Relaxed surfaces of Ru4Te9Ir6Sb11 (P1)

Miller indices refer to the conventional cell with roughly a = 6.5 Å, b = 6.6 Å, c = 15.7 Å, alpha = 88.2°, beta = 90.0°, gamma = 90.0°. A slab's termination, or an adsorbate's site, needn't be the most stable one. Unless it was free, the lattice is the bulk crystal's, which may come from another functional.

A (001) slab (6 Ir, 4 Ru, 11 Sb and 9 Te atoms), relaxed in RPBE with the first 16 atoms held:
30
Lattice="6.6 0 0 -0.0143 6.6589 0 0 0 28.679" pbc="T T F"
Te 5.667 2.722 6.097
Te 4.203 6.054 6.096
Ru 6.539 0.383 6.882
Ru 3.343 3.712 6.88
Te 2.406 1.298 7.434
Te 0.874 4.628 7.43
Sb 5.673 0.439 9.287
Sb 4.212 3.767 9.283
Ir 3.291 1.366 10.069
Ir 6.589 4.697 10.065
Sb 0.869 2.265 10.571
Sb 2.406 5.592 10.569
Sb 4.165 2.283 12.379
Sb 5.691 5.592 12.38
Ir 6.58 3.174 12.89
Ir 3.275 6.499 12.879
Sb 0.896 0.745 13.715
Sb 2.363 4.071 13.729
Sb 5.697 3.289 15.453
Te 4.125 6.618 15.459
Ir 6.585 0.86 16.213
Ir 3.279 4.19 16.234
Sb 2.382 1.754 16.975
Sb 0.827 5.031 16.96
Te 5.704 1.656 18.707
Te 4.121 4.981 18.734
Ru 3.209 0.828 19.249
Ru 0.018 4.148 19.268
Te 0.893 6.471 20.147
Te 2.325 3.138 20.158

A (001) slab (6 Ir, 4 Ru, 11 Sb and 9 Te atoms), relaxed in RPBE with the first 14 atoms held:
30
Lattice="6.6 0 0 -0.0143 6.6589 0 0 0 28.679" pbc="T T F"
Te 2.335 3.169 6.027
Te 0.903 6.505 6.044
Ru 3.223 0.859 6.94
Ru 0.028 4.18 6.92
Te 5.717 1.688 7.485
Te 4.132 5.012 7.456
Sb 2.394 1.782 9.212
Sb 0.839 5.06 9.224
Ir 0.007 0.884 9.982
Ir 3.282 4.213 9.955
Sb 5.709 3.33 10.74
Te 4.133 6.643 10.731
Sb 2.359 4.07 12.445
Sb 0.909 0.738 12.462
Ir 6.588 3.169 13.301
Ir 3.276 6.494 13.304
Sb 4.168 2.279 13.791
Sb 5.697 5.588 13.795
Sb 0.89 2.343 15.638
Sb 2.394 5.669 15.639
Ir 3.294 1.434 16.141
Ir -0.006 4.765 16.152
Sb 5.684 0.515 16.913
Sb 4.208 3.841 16.916
Te 2.41 1.366 18.776
Te 0.879 4.697 18.781
Ru 6.541 0.451 19.322
Ru 3.348 3.779 19.324
Te 5.67 2.79 20.105
Te 4.207 6.121 20.107

A (001) slab with OH added as an adsorbate (1 H, 6 Ir, 1 O, 4 Ru, 11 Sb and 9 Te atoms), relaxed in RPBE with the first 16 atoms held:
32
Lattice="6.6 0 0 -0.0143 6.6589 0 0 0 28.679" pbc="T T F"
Te 5.667 2.722 6.097
Te 4.203 6.054 6.096
Ru 6.539 0.383 6.882
Ru 3.343 3.712 6.88
Te 2.406 1.298 7.434
Te 0.874 4.628 7.43
Sb 5.673 0.439 9.287
Sb 4.212 3.767 9.283
Ir 3.291 1.366 10.069
Ir 6.589 4.697 10.065
Sb 0.869 2.265 10.571
Sb 2.406 5.592 10.569
Sb 4.165 2.283 12.379
Sb 5.691 5.592 12.38
Ir 6.58 3.174 12.89
Ir 3.275 6.499 12.879
Sb 0.887 0.756 13.723
Sb 2.365 4.071 13.715
Sb 5.695 3.241 15.44
Te 4.118 6.578 15.464
Ir 3.278 4.16 16.233
Ir 6.584 0.835 16.263
Sb 0.812 4.983 16.898
Sb 2.391 1.733 16.953
Te 5.664 1.688 18.674
Te 4.112 4.955 18.724
Ru 3.211 0.835 19.283
Ru 0.005 4.13 19.308
Te 0.924 6.435 19.914
Te 2.327 3.134 20.221
O 0.839 0.073 21.933
H 0.172 6.101 22.289

A (001) slab with OH added as an adsorbate (1 H, 6 Ir, 1 O, 4 Ru, 11 Sb and 9 Te atoms), relaxed in RPBE with the first 16 atoms held:
32
Lattice="6.6 0 0 -0.0143 6.6589 0 0 0 28.679" pbc="T T F"
Te 5.667 2.722 6.097
Te 4.203 6.054 6.096
Ru 6.539 0.383 6.882
Ru 3.343 3.712 6.88
Te 2.406 1.298 7.434
Te 0.874 4.628 7.43
Sb 5.673 0.439 9.287
Sb 4.212 3.767 9.283
Ir 3.291 1.366 10.069
Ir 6.589 4.697 10.065
Sb 0.869 2.265 10.571
Sb 2.406 5.592 10.569
Sb 4.165 2.283 12.379
Sb 5.691 5.592 12.38
Ir 6.58 3.174 12.89
Ir 3.275 6.499 12.879
Sb 0.903 0.749 13.717
Sb 2.364 4.069 13.737
Sb 5.693 3.28 15.446
Te 4.117 6.613 15.467
Ir 6.591 0.861 16.205
Ir 3.279 4.181 16.249
Sb 0.826 5.025 16.925
Sb 2.413 1.725 17.033
Te 5.77 1.663 18.651
Te 4.132 4.942 18.733
Ru 0.034 4.14 19.271
Ru 3.27 0.801 19.47
Te 0.91 6.456 20.071
Te 2.355 3.201 20.271
O 4.281 0.574 21.217
H 4.011 1.249 21.865

A (001) slab with OH added as an adsorbate (1 H, 6 Ir, 1 O, 4 Ru, 11 Sb and 9 Te atoms), relaxed in RPBE with the first 14 atoms held:
32
Lattice="6.6 0 0 -0.0143 6.6589 0 0 0 28.679" pbc="T T F"
Te 2.335 3.169 6.027
Te 0.903 6.505 6.044
Ru 3.223 0.859 6.94
Ru 0.028 4.18 6.92
Te 5.717 1.688 7.485
Te 4.132 5.012 7.456
Sb 2.394 1.782 9.212
Sb 0.839 5.06 9.224
Ir 0.007 0.884 9.982
Ir 3.282 4.213 9.955
Sb 5.709 3.33 10.74
Te 4.133 6.643 10.731
Sb 2.359 4.07 12.445
Sb 0.909 0.738 12.462
Ir 6.588 3.174 13.296
Ir 3.277 6.494 13.304
Sb 4.173 2.275 13.778
Sb 5.698 5.592 13.809
Sb 0.87 2.293 15.624
Sb 2.389 5.63 15.628
Ir 3.297 1.393 16.109
Ir -0.006 4.721 16.14
Sb 5.69 0.49 16.946
Sb 4.211 3.802 16.887
Te 2.434 1.353 18.685
Te 0.852 4.645 18.759
Ru 3.334 3.748 19.302
Ru 6.551 0.397 19.489
Te 4.182 6.091 20.033
Te 5.649 2.815 20.183
O 0.983 0.243 21.247
H 0.846 1.024 21.813

A (001) slab with O2H added as an adsorbate (1 H, 6 Ir, 2 O, 4 Ru, 11 Sb and 9 Te atoms), relaxed in RPBE with the first 16 atoms held:
33
Lattice="6.6 0 0 -0.0143 6.6589 0 0 0 28.679" pbc="T T F"
Te 5.667 2.722 6.097
Te 4.203 6.054 6.096
Ru 6.539 0.383 6.882
Ru 3.343 3.712 6.88
Te 2.406 1.298 7.434
Te 0.874 4.628 7.43
Sb 5.673 0.439 9.287
Sb 4.212 3.767 9.283
Ir 3.291 1.366 10.069
Ir 6.589 4.697 10.065
Sb 0.869 2.265 10.571
Sb 2.406 5.592 10.569
Sb 4.165 2.283 12.379
Sb 5.691 5.592 12.38
Ir 6.58 3.174 12.89
Ir 3.275 6.499 12.879
Sb 0.903 0.749 13.726
Sb 2.361 4.069 13.73
Sb 5.699 3.281 15.45
Te 4.123 6.614 15.465
Ir 6.593 0.866 16.217
Ir 3.279 4.181 16.23
Sb 0.832 5.033 16.945
Sb 2.41 1.72 17.021
Te 5.765 1.658 18.701
Te 4.105 4.942 18.695
Ru 0.022 4.166 19.262
Ru 3.277 0.796 19.472
Te 2.296 3.191 20.168
Te 0.844 6.487 20.215
O 4.1 0.517 21.242
O 3.577 6.069 22.091
H 4.183 6.163 22.852

A (001) slab with O2H added as an adsorbate (1 H, 6 Ir, 2 O, 4 Ru, 11 Sb and 9 Te atoms), relaxed in RPBE with the first 14 atoms held:
33
Lattice="6.6 0 0 -0.0143 6.6589 0 0 0 28.679" pbc="T T F"
Te 2.335 3.169 6.027
Te 0.903 6.505 6.044
Ru 3.223 0.859 6.94
Ru 0.028 4.18 6.92
Te 5.717 1.688 7.485
Te 4.132 5.012 7.456
Sb 2.394 1.782 9.212
Sb 0.839 5.06 9.224
Ir 0.007 0.884 9.982
Ir 3.282 4.213 9.955
Sb 5.709 3.33 10.74
Te 4.133 6.643 10.731
Sb 2.359 4.07 12.445
Sb 0.909 0.738 12.462
Ir 6.588 3.174 13.307
Ir 3.276 6.496 13.299
Sb 4.171 2.272 13.787
Sb 5.695 5.592 13.794
Sb 0.874 2.286 15.627
Sb 2.393 5.631 15.615
Ir 3.297 1.389 16.129
Ir -0.004 4.722 16.123
Sb 5.688 0.481 16.945
Sb 4.212 3.805 16.881
Te 2.439 1.354 18.732
Te 0.875 4.656 18.707
Ru 3.34 3.775 19.296
Ru 6.569 0.428 19.49
Te 5.649 2.823 20.132
Te 4.155 6.112 20.116
O 0.75 0.007 21.278
O 6.538 0.325 22.466
H 0.458 6.526 23.146
